Relaxed structures from a DFT study of vanadium on Pt's site in free-standing monolayer 1T-PtSe2

They can include metastable forms and reference structures, such as a clean host or a free molecule. Learned potentials proposed many of the starting structures, and made any amorphous part.

A slab (Pt24Se50V, charge +2, net moment 1 μB), relaxed in r2SCAN+rVV10:
75
Lattice="18.4222 0 0 -9.2111 15.9541 0 0 0 19" pbc="T T F"
Se 9.267 13.732 7.93
Se 1.783 0.976 8.126
Se -0.02 4.241 8.132
Se 3.66 4.239 8.144
Se 9.209 7.447 8.149
Se 5.455 1.019 8.191
Se 9.214 1.041 8.185
Se 12.961 1.048 8.22
Se 7.356 4.234 8.162
Se 11.072 4.241 8.173
Se 14.762 4.255 8.194
Se 1.832 7.446 8.171
Se -1.843 7.459 8.172
Se 5.511 7.461 8.177
Se 12.9 7.462 8.174
Se -3.673 10.648 8.193
Se 0.008 10.639 8.198
Se 3.692 10.654 8.188
Se 7.376 10.671 8.159
Se 11.061 10.682 8.173
Se -5.517 13.816 8.169
Se -1.845 13.808 8.199
Se 1.867 13.821 8.205
Se 5.562 13.861 8.189
Se 16.729 0.954 8.305
Pt 1.81 3.133 9.431
Pt 11.077 0.003 9.517
Pt -1.823 3.16 9.499
Pt 5.503 3.171 9.476
Pt 9.212 3.182 9.492
Pt 12.917 3.194 9.518
Pt -3.689 6.392 9.499
Pt -0.011 6.366 9.48
Pt 3.673 6.364 9.482
Pt 7.363 6.375 9.478
Pt 11.052 6.379 9.484
Pt -5.534 9.589 9.5
Pt -1.837 9.573 9.515
Pt 1.852 9.568 9.507
Pt 5.545 9.593 9.499
Pt 9.216 9.576 9.473
Pt -7.389 12.802 9.5
Pt -3.687 12.762 9.527
Pt 0.012 12.766 9.521
Pt 3.716 12.776 9.524
Pt 7.43 12.8 9.479
V -8.939 15.484 9.501
Pt -5.586 15.922 9.52
Pt -1.866 15.951 9.5
Pt 14.806 0 9.568
Se 0.022 1.945 10.695
Se 3.639 2.116 10.811
Se 7.352 2.131 10.811
Se 11.06 2.138 10.827
Se -1.852 5.298 10.804
Se 1.825 5.255 10.778
Se 5.522 5.295 10.794
Se 9.207 5.314 10.801
Se 12.887 5.327 10.826
Se -3.698 8.514 10.825
Se 0.006 8.487 10.826
Se 3.706 8.496 10.814
Se 7.39 8.504 10.801
Se 11.04 8.506 10.807
Se -5.566 11.718 10.828
Se -1.84 11.703 10.85
Se 1.869 11.702 10.837
Se 5.604 11.741 10.809
Se 9.219 11.688 10.831
Se -3.715 14.904 10.841
Se -0.003 14.913 10.822
Se 14.761 2.14 10.866
Se 3.712 14.905 10.856
Se 7.475 14.9 10.874
Se -7.312 14.797 11.07

A slab (Pt24Se50V, net moment 1 μB), relaxed in r2SCAN+rVV10:
75
Lattice="18.4222 0 0 -9.2111 15.9541 0 0 0 19" pbc="T T F"
Se 16.482 1.12 7.982
Se 12.926 1.046 8.256
Se 1.772 1.083 8.273
Se 5.51 1.063 8.279
Se 9.218 1.054 8.283
Se 3.669 4.245 8.282
Se 7.368 4.249 8.278
Se 11.062 4.249 8.268
Se 14.769 4.237 8.255
Se 0.022 4.251 8.262
Se -1.84 7.443 8.271
Se 1.833 7.448 8.283
Se 5.527 7.445 8.271
Se 9.216 7.449 8.278
Se 12.908 7.444 8.282
Se -3.698 10.644 8.271
Se -0.008 10.641 8.276
Se 3.678 10.644 8.284
Se 7.369 10.655 8.282
Se 11.046 10.651 8.278
Se -1.855 13.835 8.272
Se 1.845 13.827 8.272
Se 5.541 13.81 8.263
Se -5.566 13.85 8.266
Se 9.159 13.878 8.274
V 18.074 0.201 9.519
Pt 3.619 0.017 9.584
Pt 7.354 0.003 9.6
Pt 11.079 -0.001 9.594
Pt -1.808 3.137 9.556
Pt 1.83 3.189 9.622
Pt 5.517 3.189 9.602
Pt 9.215 3.187 9.597
Pt 12.914 3.18 9.577
Pt -3.671 6.36 9.593
Pt -0.001 6.374 9.6
Pt 3.681 6.381 9.597
Pt 7.37 6.381 9.597
Pt 11.059 6.38 9.597
Pt -1.852 9.576 9.593
Pt 1.836 9.576 9.602
Pt 5.526 9.576 9.597
Pt 9.208 9.582 9.601
Pt 12.886 9.584 9.599
Pt -3.713 12.78 9.584
Pt -0.008 12.77 9.594
Pt 3.691 12.768 9.601
Pt 7.364 12.775 9.622
Pt 11.006 12.811 9.584
Pt 5.59 15.952 9.557
Se -7.504 14.968 10.847
Se 3.671 2.125 10.926
Se 7.366 2.131 10.921
Se 11.075 2.13 10.911
Se 14.765 2.112 10.895
Se -1.829 5.248 10.893
Se 1.846 5.328 10.936
Se 5.524 5.321 10.92
Se 9.214 5.317 10.917
Se 12.904 5.299 10.91
Se -3.687 8.497 10.915
Se -0.011 8.506 10.922
Se 3.683 8.51 10.921
Se 7.365 8.51 10.92
Se 11.049 8.51 10.92
Se -5.559 11.726 10.905
Se -1.862 11.711 10.909
Se 1.839 11.711 10.922
Se 5.52 11.692 10.936
Se 9.206 11.713 10.926
Se -3.724 14.906 10.906
Se 0.009 14.899 10.916
Se 3.751 14.914 10.894
Se 0.011 2.16 11.018
Se 7.346 14.865 11.018

A slab (Pt24Se50V, net moment 3 μB), relaxed in r2SCAN+rVV10:
75
Lattice="18.4222 0 0 -9.2111 15.9541 0 0 0 19" pbc="T T F"
Se 1.835 1.116 8.134
Se 16.566 1.091 8.069
Se 9.172 13.756 8.119
Se 12.932 1.044 8.177
Se 5.487 1.059 8.205
Se 9.212 1.053 8.192
Se 7.377 4.242 8.187
Se 11.07 4.242 8.186
Se 14.759 4.248 8.17
Se 0.023 4.264 8.174
Se 3.693 4.262 8.182
Se 5.533 7.438 8.179
Se 9.222 7.437 8.183
Se -1.84 7.45 8.184
Se 1.842 7.451 8.19
Se 12.9 7.45 8.186
Se -0.01 10.642 8.185
Se 3.679 10.631 8.187
Se 7.361 10.614 8.173
Se -3.702 10.654 8.191
Se 11.043 10.658 8.195
Se -1.867 13.833 8.189
Se 1.842 13.824 8.18
Se 5.534 13.804 8.168
Se -5.575 13.854 8.207
Pt 3.627 0.019 9.541
Pt 7.348 0.004 9.514
V 18.399 0 9.503
Pt -1.8 3.16 9.478
Pt 1.85 3.21 9.516
Pt 5.525 3.193 9.514
Pt 9.223 3.182 9.512
Pt 12.926 3.174 9.497
Pt -3.674 6.371 9.503
Pt 0.003 6.384 9.511
Pt 3.687 6.386 9.509
Pt 7.377 6.375 9.505
Pt 11.065 6.374 9.509
Pt -1.854 9.58 9.507
Pt 1.834 9.577 9.512
Pt 5.522 9.564 9.507
Pt 9.207 9.569 9.505
Pt 12.884 9.585 9.514
Pt 7.359 12.738 9.502
Pt -3.715 12.781 9.518
Pt -0.011 12.771 9.505
Pt 3.687 12.76 9.504
Pt 11.008 12.797 9.533
Pt 1.867 15.949 9.503
Pt 5.589 15.935 9.477
Se 7.372 2.129 10.837
Se 11.08 2.12 10.827
Se 14.787 2.102 10.808
Se -1.833 5.296 10.821
Se 1.848 5.336 10.843
Se 5.532 5.321 10.83
Se 9.221 5.311 10.831
Se 12.912 5.3 10.824
Se -3.69 8.506 10.83
Se -0.012 8.516 10.833
Se 3.677 8.512 10.837
Se 7.368 8.501 10.827
Se 11.051 8.504 10.832
Se -5.55 11.71 10.844
Se -1.859 11.712 10.829
Se 1.834 11.71 10.83
Se 5.516 11.687 10.837
Se 9.189 11.689 10.841
Se -3.715 14.909 10.84
Se 0.003 14.9 10.825
Se 3.73 14.895 10.812
Se 3.677 2.148 10.85
Se 0.03 2.193 10.893
Se 7.371 14.826 10.894
Se -7.363 14.873 10.931

A slab (Pt24Se50V, charge +1), relaxed in r2SCAN+rVV10:
75
Lattice="18.4222 0 0 -9.2111 15.9541 0 0 0 19" pbc="T T F"
Se 9.255 13.778 7.932
Se 1.777 1.029 8.147
Se 5.45 1.04 8.204
Se 12.934 1.046 8.197
Se 16.691 0.955 8.227
Se 9.198 1.054 8.182
Se 0.005 4.228 8.166
Se 11.07 4.247 8.182
Se 14.776 4.223 8.192
Se 3.68 4.26 8.166
Se 7.36 4.251 8.176
Se -1.83 7.439 8.181
Se 1.849 7.448 8.18
Se 5.527 7.471 8.187
Se 9.222 7.459 8.169
Se 12.912 7.456 8.185
Se -3.678 10.649 8.186
Se 0.007 10.636 8.189
Se 3.696 10.651 8.18
Se 7.385 10.683 8.165
Se 11.061 10.697 8.181
Se -5.531 13.842 8.175
Se -1.856 13.817 8.191
Se 1.854 13.821 8.189
Se 5.548 13.853 8.167
Pt 7.338 0.002 9.502
Pt 11.062 0.003 9.501
Pt -1.792 3.114 9.502
Pt 1.836 3.154 9.474
Pt 5.514 3.185 9.497
Pt 9.212 3.19 9.498
Pt 12.917 3.18 9.51
Pt -3.667 6.363 9.502
Pt 0.009 6.363 9.494
Pt 3.688 6.381 9.502
Pt 7.374 6.388 9.494
Pt 11.064 6.382 9.497
Pt -5.531 9.592 9.501
Pt -1.837 9.569 9.505
Pt 1.853 9.576 9.505
Pt 5.552 9.607 9.501
Pt 9.222 9.592 9.486
Pt -7.399 12.827 9.501
Pt -3.696 12.769 9.517
Pt 0.002 12.768 9.509
Pt 3.706 12.778 9.507
Pt 7.423 12.824 9.472
V 9.437 15.559 9.503
Pt -5.593 15.944 9.533
Pt 5.569 15.948 9.531
Se 0.047 1.981 10.777
Se 3.662 2.127 10.837
Se 7.361 2.13 10.824
Se 11.057 2.129 10.823
Se 14.767 2.117 10.839
Se -1.824 5.275 10.811
Se 1.849 5.282 10.807
Se 5.537 5.311 10.814
Se 9.217 5.319 10.814
Se 12.904 5.311 10.822
Se -3.692 8.506 10.817
Se 0.009 8.496 10.821
Se 3.711 8.521 10.821
Se 7.395 8.522 10.812
Se 11.049 8.516 10.816
Se -5.572 11.73 10.821
Se -1.849 11.703 10.834
Se 1.86 11.711 10.827
Se 9.212 11.717 10.828
Se 5.597 11.761 10.799
Se -3.72 14.905 10.839
Se -0.012 14.908 10.815
Se 3.691 14.903 10.838
Se 7.435 14.934 10.864
Se -7.34 14.835 11.068

A slab (Pt24Se50V, charge +1, net moment 2 μB), relaxed in r2SCAN+rVV10:
75
Lattice="18.4222 0 0 -9.2111 15.9541 0 0 0 19" pbc="T T F"
Se 9.206 13.646 7.963
Se 12.911 1.042 8.302
Se 16.609 0.952 8.323
Se 5.49 1.051 8.316
Se 9.202 1.051 8.296
Se 0.009 4.238 8.271
Se 7.357 4.247 8.287
Se 11.061 4.243 8.286
Se 14.755 4.234 8.287
Se 3.676 4.254 8.297
Se -1.835 7.44 8.292
Se 1.841 7.448 8.293
Se 9.213 7.443 8.262
Se 5.52 7.457 8.29
Se 12.909 7.451 8.291
Se -3.682 10.643 8.298
Se -0.004 10.634 8.31
Se 3.675 10.642 8.298
Se 7.361 10.658 8.256
Se 11.06 10.658 8.258
Se -1.853 13.817 8.319
Se 1.837 13.813 8.317
Se 5.506 13.838 8.279
Se -5.525 13.853 8.29
Se 1.781 0.976 8.365
V 9.183 15.434 9.503
Pt 7.355 -0.002 9.629
Pt 16.604 3.135 9.587
Pt 1.839 3.167 9.61
Pt 5.517 3.189 9.624
Pt 9.209 3.186 9.61
Pt 12.904 3.179 9.611
Pt 0.005 6.367 9.609
Pt 3.689 6.386 9.614
Pt 7.37 6.383 9.599
Pt 11.056 6.379 9.598
Pt 14.743 6.367 9.608
Pt -1.847 9.565 9.623
Pt 1.841 9.569 9.626
Pt 5.537 9.592 9.605
Pt 9.211 9.579 9.573
Pt 12.884 9.587 9.606
Pt -3.7 12.766 9.632
Pt -0.007 12.76 9.639
Pt 3.685 12.763 9.631
Pt 7.394 12.797 9.562
Pt 11.016 12.798 9.567
Pt 5.528 15.929 9.648
Pt 1.84 15.95 9.624
Pt -5.555 15.943 9.668
Se 0.01 1.945 10.752
Se 7.364 2.132 10.94
Se 11.055 2.129 10.934
Se 14.752 2.118 10.939
Se -1.836 5.273 10.913
Se 1.851 5.298 10.924
Se 5.536 5.324 10.936
Se 9.212 5.321 10.921
Se 12.894 5.311 10.927
Se -3.701 8.502 10.934
Se -0.003 8.491 10.945
Se 3.7 8.515 10.939
Se 7.386 8.518 10.913
Se 11.036 8.514 10.912
Se -5.594 11.734 10.913
Se 5.584 11.737 10.911
Se 9.205 11.703 10.904
Se 3.677 2.133 10.965
Se -1.862 11.692 10.956
Se 1.846 11.695 10.959
Se -7.368 14.846 11.037
Se 7.333 14.843 11.034
Se -3.693 14.893 10.967
Se -0.008 14.898 10.951
Se 3.672 14.889 10.964

A slab (Pt24Se50V, charge +1, net moment 4 μB), relaxed in r2SCAN+rVV10:
75
Lattice="18.4222 0 0 -9.2111 15.9541 0 0 0 19" pbc="T T F"
Se 16.557 1.043 8.083
Se 1.909 1.095 8.09
Se 9.173 13.802 8.066
Se 5.518 1.06 8.173
Se 9.213 1.059 8.174
Se 12.911 1.053 8.168
Se 0.011 4.223 8.172
Se 3.676 4.247 8.174
Se 14.774 4.225 8.181
Se 7.373 4.256 8.169
Se 11.07 4.255 8.175
Se -1.835 7.434 8.18
Se 1.835 7.436 8.185
Se 5.521 7.446 8.175
Se 9.219 7.459 8.173
Se 12.909 7.456 8.185
Se -0.006 10.633 8.185
Se 3.677 10.637 8.183
Se 7.363 10.648 8.165
Se -3.691 10.65 8.181
Se 11.043 10.69 8.182
Se -1.852 13.825 8.186
Se 1.841 13.82 8.183
Se 5.522 13.825 8.159
Se -5.546 13.854 8.174
Pt 3.659 0.013 9.513
Pt 7.362 0.002 9.502
Pt 11.065 -0.001 9.498
Pt -1.805 3.127 9.501
Pt 1.838 3.156 9.508
Pt 5.525 3.189 9.492
Pt 9.218 3.192 9.492
Pt 12.916 3.178 9.495
Pt -3.672 6.36 9.501
Pt 0.001 6.358 9.507
Pt 3.68 6.372 9.503
Pt 7.373 6.386 9.492
Pt 11.061 6.387 9.498
Pt -5.541 9.598 9.501
Pt -1.85 9.568 9.503
Pt 1.838 9.567 9.508
Pt 5.529 9.58 9.498
Pt 9.209 9.596 9.493
Pt -7.409 12.834 9.5
Pt -3.703 12.777 9.508
Pt -0.006 12.762 9.508
Pt 3.687 12.765 9.508
Pt 7.371 12.792 9.487
V -9.196 15.929 9.5
Pt 5.56 15.941 9.493
Se 3.689 2.131 10.841
Se 7.372 2.134 10.817
Se 11.065 2.129 10.816
Se 14.76 2.102 10.829
Se -1.834 5.272 10.82
Se 1.844 5.299 10.833
Se 5.534 5.316 10.818
Se 9.217 5.321 10.816
Se 12.901 5.306 10.821
Se -3.7 8.503 10.817
Se -0.009 8.495 10.827
Se 3.688 8.505 10.826
Se 7.376 8.517 10.815
Se 11.044 8.522 10.821
Se -5.567 11.736 10.819
Se -1.858 11.7 10.827
Se 1.839 11.698 10.832
Se 5.535 11.705 10.827
Se 9.197 11.731 10.826
Se -3.692 14.902 10.836
Se 0.002 14.896 10.825
Se 3.696 14.894 10.827
Se 0.031 2.137 10.917
Se 7.31 14.85 10.909
Se -7.328 14.912 10.934

A slab (Pt24Se50V, charge +1), relaxed in HSE06:
75
Lattice="18.4601 0 0 -9.23 15.9869 0 0 0 19" pbc="T T F"
Se 9.27 13.82 7.943
Se 1.771 1.028 8.16
Se 5.452 1.036 8.223
Se 9.211 1.049 8.202
Se 12.957 1.042 8.217
Se 0.001 4.234 8.189
Se 14.805 4.227 8.214
Se 3.681 4.265 8.187
Se 7.371 4.257 8.191
Se 11.09 4.251 8.198
Se -1.837 7.452 8.207
Se 1.847 7.461 8.205
Se 5.533 7.485 8.207
Se 9.236 7.472 8.184
Se 12.936 7.471 8.206
Se -3.689 10.669 8.213
Se 0.001 10.654 8.218
Se 3.696 10.669 8.205
Se 7.396 10.707 8.183
Se 11.077 10.723 8.2
Se -1.866 13.84 8.218
Se 1.851 13.843 8.215
Se -5.547 13.865 8.199
Se 5.552 13.874 8.191
Se 16.73 0.946 8.252
Pt 11.079 -0.002 9.501
Pt -1.799 3.115 9.502
Pt 1.835 3.156 9.474
Pt 5.522 3.19 9.493
Pt 9.227 3.192 9.492
Pt 12.94 3.182 9.506
Pt -3.679 6.372 9.502
Pt 0.005 6.371 9.497
Pt 3.692 6.391 9.502
Pt 7.385 6.398 9.488
Pt 11.083 6.392 9.491
Pt -5.548 9.61 9.501
Pt -1.847 9.585 9.511
Pt 1.852 9.592 9.51
Pt 5.558 9.623 9.5
Pt 9.236 9.609 9.48
Pt -3.71 12.793 9.522
Pt -0.004 12.79 9.514
Pt 3.707 12.8 9.509
Pt 7.43 12.846 9.471
Pt -7.42 12.851 9.501
V 9.456 15.589 9.501
Pt -5.609 15.975 9.531
Pt -1.883 15.985 9.502
Pt 5.577 15.976 9.53
Se 0.045 1.97 10.751
Se 3.669 2.128 10.812
Se 7.373 2.133 10.797
Se 11.075 2.131 10.797
Se 14.792 2.116 10.815
Se -1.833 5.279 10.79
Se 1.849 5.286 10.786
Se 5.546 5.318 10.788
Se 9.232 5.326 10.784
Se 12.924 5.317 10.796
Se -3.708 8.519 10.797
Se 0.003 8.508 10.804
Se 3.716 8.535 10.8
Se 7.407 8.536 10.784
Se 11.065 8.529 10.79
Se -1.859 11.724 10.818
Se 1.858 11.732 10.811
Se 9.226 11.737 10.803
Se -5.595 11.755 10.802
Se 5.607 11.783 10.779
Se -3.739 14.935 10.819
Se -0.019 14.938 10.795
Se 3.694 14.931 10.816
Se 7.452 14.967 10.845
Se -7.374 14.869 11.057

A slab (Pt24Se50V, charge +1, net moment 4 μB), relaxed in HSE06:
75
Lattice="18.4601 0 0 -9.23 15.9869 0 0 0 19" pbc="T T F"
Se 1.883 1.085 8.097
Se 16.57 1.098 8.104
Se 9.23 13.798 8.107
Se 5.521 1.056 8.182
Se 9.233 1.056 8.193
Se 12.944 1.056 8.193
Se -0.004 4.252 8.192
Se 3.674 4.251 8.185
Se 7.379 4.26 8.186
Se 11.083 4.259 8.187
Se 14.783 4.254 8.191
Se -1.839 7.459 8.21
Se 1.839 7.458 8.207
Se 5.531 7.465 8.198
Se 9.229 7.468 8.19
Se 12.93 7.465 8.198
Se -3.69 10.663 8.209
Se 0.001 10.657 8.214
Se 3.694 10.665 8.211
Se 7.387 10.678 8.198
Se 11.074 10.675 8.195
Se -1.851 13.849 8.204
Se -5.55 13.855 8.191
Se 1.855 13.85 8.208
Se 5.556 13.862 8.201
V -0.001 0 9.5
Pt 7.372 -0.001 9.494
Pt 11.09 0 9.5
Pt 14.805 0.001 9.505
Pt -1.831 3.173 9.501
Pt 1.827 3.166 9.493
Pt 5.526 3.189 9.483
Pt 9.23 3.194 9.487
Pt 12.933 3.191 9.49
Pt -3.686 6.385 9.503
Pt 0 6.383 9.513
Pt 3.685 6.382 9.499
Pt 7.382 6.394 9.49
Pt 11.078 6.395 9.489
Pt -5.543 9.602 9.503
Pt -1.846 9.591 9.516
Pt 1.849 9.591 9.514
Pt 5.545 9.602 9.506
Pt 9.231 9.603 9.495
Pt -7.399 12.815 9.503
Pt -3.701 12.795 9.51
Pt 0.001 12.791 9.511
Pt 3.705 12.796 9.515
Pt 7.403 12.817 9.51
Pt -5.572 15.985 9.491
Se 3.677 2.121 10.797
Se 7.377 2.134 10.788
Se 11.082 2.135 10.793
Se 14.781 2.128 10.809
Se -1.844 5.312 10.812
Se 1.844 5.303 10.807
Se 5.537 5.318 10.791
Se 9.23 5.327 10.789
Se 12.921 5.322 10.794
Se -3.698 8.522 10.808
Se 0.002 8.519 10.816
Se 3.699 8.518 10.807
Se 7.391 8.527 10.798
Se 11.071 8.526 10.797
Se -5.551 11.735 10.812
Se -1.85 11.729 10.814
Se 1.852 11.727 10.814
Se 5.554 11.734 10.817
Se 9.235 11.736 10.813
Se -3.711 14.932 10.804
Se 0 14.931 10.802
Se 3.711 14.93 10.812
Se -0.003 2.185 10.896
Se -7.335 14.895 10.896
Se 7.346 14.898 10.903

A slab (Pt24Se50V, charge +1, net moment 2 μB), relaxed in HSE06:
75
Lattice="18.4601 0 0 -9.23 15.9869 0 0 0 19" pbc="T T F"
Se 9.228 13.685 7.979
Se 12.946 1.047 8.336
Se 5.508 1.05 8.339
Se 9.227 1.055 8.325
Se 0.003 4.256 8.304
Se 3.682 4.261 8.322
Se 7.375 4.257 8.311
Se 11.086 4.255 8.311
Se 14.782 4.254 8.319
Se -1.839 7.464 8.323
Se 1.842 7.467 8.323
Se 5.529 7.476 8.316
Se 9.231 7.461 8.285
Se 12.935 7.473 8.316
Se -3.686 10.669 8.327
Se -0.001 10.66 8.342
Se 3.685 10.668 8.327
Se 7.378 10.684 8.279
Se 11.083 10.684 8.279
Se -1.851 13.846 8.349
Se 1.846 13.845 8.348
Se -5.528 13.877 8.315
Se 5.522 13.873 8.312
Se 1.796 0.975 8.373
Se 16.652 0.967 8.358
V 9.221 15.472 9.5
Pt 7.376 0 9.635
Pt 11.079 -0.001 9.633
Pt 1.841 3.17 9.606
Pt 5.532 3.196 9.622
Pt 9.23 3.197 9.613
Pt 12.929 3.193 9.62
Pt 16.627 3.159 9.6
Pt -3.69 6.392 9.616
Pt 0.002 6.389 9.62
Pt 3.695 6.398 9.618
Pt 7.385 6.399 9.6
Pt 11.077 6.397 9.599
Pt -5.549 9.611 9.61
Pt -1.849 9.591 9.634
Pt 1.848 9.593 9.635
Pt 5.55 9.613 9.61
Pt 9.23 9.601 9.573
Pt -3.701 12.794 9.64
Pt -0.002 12.789 9.65
Pt 3.697 12.793 9.64
Pt 7.411 12.822 9.567
Pt 11.047 12.822 9.568
Pt -5.555 15.973 9.666
Pt 5.547 15.968 9.661
Se 0.004 1.946 10.715
Se 3.684 2.135 10.937
Se 7.381 2.14 10.921
Se 11.078 2.138 10.919
Se 14.779 2.13 10.93
Se -1.846 5.296 10.901
Se 1.852 5.304 10.904
Se 5.547 5.334 10.914
Se 9.231 5.336 10.9
Se 12.916 5.33 10.912
Se -3.711 8.528 10.92
Se 0 8.514 10.933
Se 3.711 8.533 10.921
Se 7.403 8.537 10.892
Se 11.057 8.536 10.892
Se -1.86 11.721 10.945
Se 1.856 11.722 10.946
Se 9.229 11.728 10.883
Se -5.604 11.763 10.897
Se 5.602 11.764 10.897
Se -0.003 14.932 10.938
Se -7.372 14.877 11.021
Se -3.695 14.925 10.952
Se 3.688 14.923 10.952
Se 7.362 14.877 11.021

A slab (Pt24Se50V, charge +1), relaxed in HSE06:
75
Lattice="18.4601 0 0 -9.23 15.9869 0 0 0 19" pbc="T T F"
Se 16.576 1.051 7.983
Se 14.781 4.256 8.05
Se 9.213 13.805 7.984
Se 5.527 1.04 8.099
Se 9.253 1.042 8.082
Se 12.997 1.021 8.103
Se 0.016 4.248 8.066
Se 3.679 4.244 8.096
Se 7.385 4.248 8.067
Se 11.092 4.242 8.055
Se -1.828 7.454 8.081
Se 1.856 7.46 8.087
Se 5.544 7.47 8.078
Se 9.234 7.461 8.054
Se 12.943 7.458 8.064
Se 11.091 10.649 8.05
Se -3.676 10.655 8.083
Se 0.016 10.653 8.102
Se 3.701 10.67 8.108
Se 7.397 10.723 8.102
Se -1.83 13.842 8.092
Se 1.873 13.835 8.11
Se 5.55 13.847 8.116
Se -5.53 13.854 8.071
Se 1.713 0.974 8.259
Pt 16.619 3.17 9.338
Pt 11.068 12.782 9.34
Pt 1.836 3.166 9.393
Pt 5.544 3.186 9.38
Pt 9.242 3.186 9.367
Pt 12.94 3.184 9.361
Pt -3.678 6.381 9.367
Pt 0.012 6.379 9.379
Pt 3.703 6.387 9.382
Pt 7.394 6.388 9.365
Pt 11.087 6.386 9.351
Pt -5.53 9.587 9.369
Pt -1.836 9.583 9.39
Pt 1.859 9.584 9.401
Pt 5.56 9.602 9.389
Pt 9.241 9.591 9.361
Pt -3.687 12.785 9.384
Pt 0.013 12.782 9.404
Pt 3.709 12.784 9.428
Pt 7.407 12.817 9.432
Pt -5.56 15.971 9.397
Pt -1.836 15.978 9.387
Pt 1.879 15.978 9.392
Pt 5.587 15.969 9.432
V 8.791 15.716 9.495
Se -0.044 2.034 10.626
Se -7.478 14.906 10.631
Se 3.696 2.12 10.694
Se 7.396 2.131 10.679
Se 11.092 2.134 10.675
Se 14.789 2.143 10.687
Se -1.835 5.288 10.663
Se 1.859 5.307 10.679
Se 5.556 5.319 10.676
Se 9.243 5.321 10.658
Se 12.926 5.313 10.653
Se -3.69 8.511 10.678
Se 0.01 8.505 10.691
Se 3.72 8.515 10.684
Se 7.407 8.516 10.673
Se 11.077 8.514 10.653
Se -5.555 11.729 10.667
Se -1.846 11.719 10.693
Se 1.856 11.714 10.717
Se 5.573 11.72 10.721
Se 9.263 11.711 10.688
Se -3.693 14.921 10.684
Se 0.017 14.929 10.687
Se 3.72 14.929 10.723
Se 7.242 14.823 11.017

A slab (Pt24Se50V, net moment 1 μB), relaxed in HSE06:
75
Lattice="18.4601 0 0 -9.23 15.9869 0 0 0 19" pbc="T T F"
Se 16.531 1.114 8.002
Se 12.956 1.048 8.27
Se 1.785 1.091 8.284
Se 5.523 1.066 8.295
Se 9.238 1.055 8.299
Se 14.801 4.243 8.27
Se 0.021 4.263 8.284
Se 3.674 4.255 8.303
Se 7.383 4.258 8.295
Se 11.084 4.258 8.282
Se -1.843 7.459 8.291
Se 1.836 7.463 8.306
Se 5.537 7.461 8.292
Se 9.233 7.464 8.295
Se 12.935 7.459 8.299
Se -3.704 10.664 8.29
Se -0.008 10.662 8.297
Se 3.685 10.665 8.306
Se 7.382 10.678 8.303
Se 11.068 10.67 8.295
Se 5.549 13.837 8.284
Se -5.575 13.877 8.283
Se -1.858 13.863 8.29
Se 1.85 13.853 8.291
Se 9.177 13.896 8.285
V 18.136 0.187 9.517
Pt 3.631 0.017 9.578
Pt 7.371 0.003 9.595
Pt 11.102 -0.001 9.588
Pt -1.814 3.15 9.554
Pt 1.834 3.197 9.62
Pt 5.529 3.196 9.598
Pt 9.235 3.194 9.591
Pt 12.941 3.187 9.569
Pt -3.679 6.373 9.588
Pt -0.001 6.389 9.6
Pt 3.688 6.394 9.597
Pt 7.385 6.394 9.594
Pt 11.081 6.393 9.591
Pt -1.856 9.596 9.592
Pt 1.84 9.596 9.603
Pt 5.537 9.596 9.597
Pt 9.227 9.6 9.598
Pt 12.913 9.602 9.595
Pt -3.719 12.805 9.581
Pt -0.008 12.796 9.592
Pt 3.697 12.793 9.601
Pt 7.378 12.8 9.62
Pt 11.031 12.834 9.579
Pt 5.596 15.983 9.553
Se -7.516 14.997 10.818
Se 3.68 2.13 10.899
Se 7.383 2.135 10.893
Se 11.098 2.135 10.881
Se 14.793 2.117 10.867
Se -1.834 5.258 10.871
Se 1.848 5.339 10.915
Se 5.536 5.332 10.896
Se 9.234 5.327 10.89
Se 12.93 5.308 10.881
Se -3.696 8.513 10.889
Se -0.012 8.525 10.9
Se 3.69 8.527 10.9
Se 7.38 8.527 10.896
Se 11.072 8.526 10.893
Se -5.569 11.749 10.88
Se -1.866 11.735 10.885
Se 1.841 11.735 10.9
Se 5.53 11.717 10.915
Se 9.225 11.735 10.899
Se -3.729 14.936 10.88
Se 0.01 14.931 10.889
Se 3.759 14.946 10.871
Se 0.012 2.165 10.998
Se 7.361 14.894 10.998

A slab (Pt24Se50V, net moment 3 μB), relaxed in HSE06:
75
Lattice="18.4601 0 0 -9.23 15.9869 0 0 0 19" pbc="T T F"
Se 1.874 1.104 8.139
Se 16.56 1.092 8.09
Se 9.208 13.798 8.118
Se 5.517 1.063 8.213
Se 9.23 1.059 8.204
Se 12.936 1.054 8.186
Se 0.017 4.26 8.197
Se 3.696 4.265 8.201
Se 7.392 4.258 8.202
Se 11.089 4.258 8.199
Se 14.789 4.251 8.189
Se -1.841 7.459 8.204
Se 1.847 7.461 8.207
Se 5.543 7.457 8.2
Se 9.241 7.459 8.2
Se 12.931 7.464 8.205
Se -3.702 10.672 8.21
Se -0.006 10.659 8.206
Se 3.688 10.654 8.205
Se 7.382 10.653 8.194
Se 11.068 10.682 8.207
Se 1.844 13.85 8.203
Se 5.539 13.841 8.189
Se -5.567 13.877 8.221
Se -1.863 13.858 8.211
Pt 3.662 0.01 9.53
Pt 7.373 0.003 9.51
Pt -1.813 3.163 9.483
Pt 1.852 3.202 9.51
Pt 5.539 3.199 9.506
Pt 9.241 3.193 9.503
Pt 12.945 3.183 9.49
Pt -3.679 6.38 9.501
Pt 0.005 6.389 9.507
Pt 3.696 6.395 9.506
Pt 7.392 6.393 9.501
Pt 11.087 6.391 9.503
Pt -1.853 9.594 9.506
Pt 1.842 9.592 9.509
Pt 5.539 9.591 9.503
Pt 9.229 9.596 9.5
Pt 12.913 9.604 9.508
Pt -3.711 12.802 9.518
Pt -0.007 12.792 9.507
Pt 3.694 12.786 9.503
Pt 7.382 12.784 9.496
Pt 11.047 12.821 9.521
Pt 1.86 15.982 9.5
Pt 5.57 15.974 9.477
V 9.227 15.983 9.495
Se 3.693 2.144 10.819
Se 7.39 2.135 10.807
Se 11.097 2.127 10.798
Se 14.802 2.108 10.786
Se -1.833 5.3 10.799
Se 1.852 5.332 10.814
Se 5.545 5.332 10.804
Se 9.24 5.326 10.803
Se 12.937 5.312 10.799
Se -3.696 8.52 10.805
Se -0.007 8.525 10.809
Se 3.691 8.528 10.809
Se 7.387 8.525 10.801
Se 11.074 8.526 10.805
Se -5.557 11.734 10.818
Se -1.856 11.727 10.81
Se 1.843 11.727 10.808
Se 5.54 11.722 10.807
Se 9.217 11.726 10.809
Se -3.703 14.931 10.823
Se 0.004 14.925 10.806
Se 3.718 14.922 10.796
Se 0.026 2.181 10.881
Se -7.332 14.894 10.91
Se 7.359 14.881 10.869
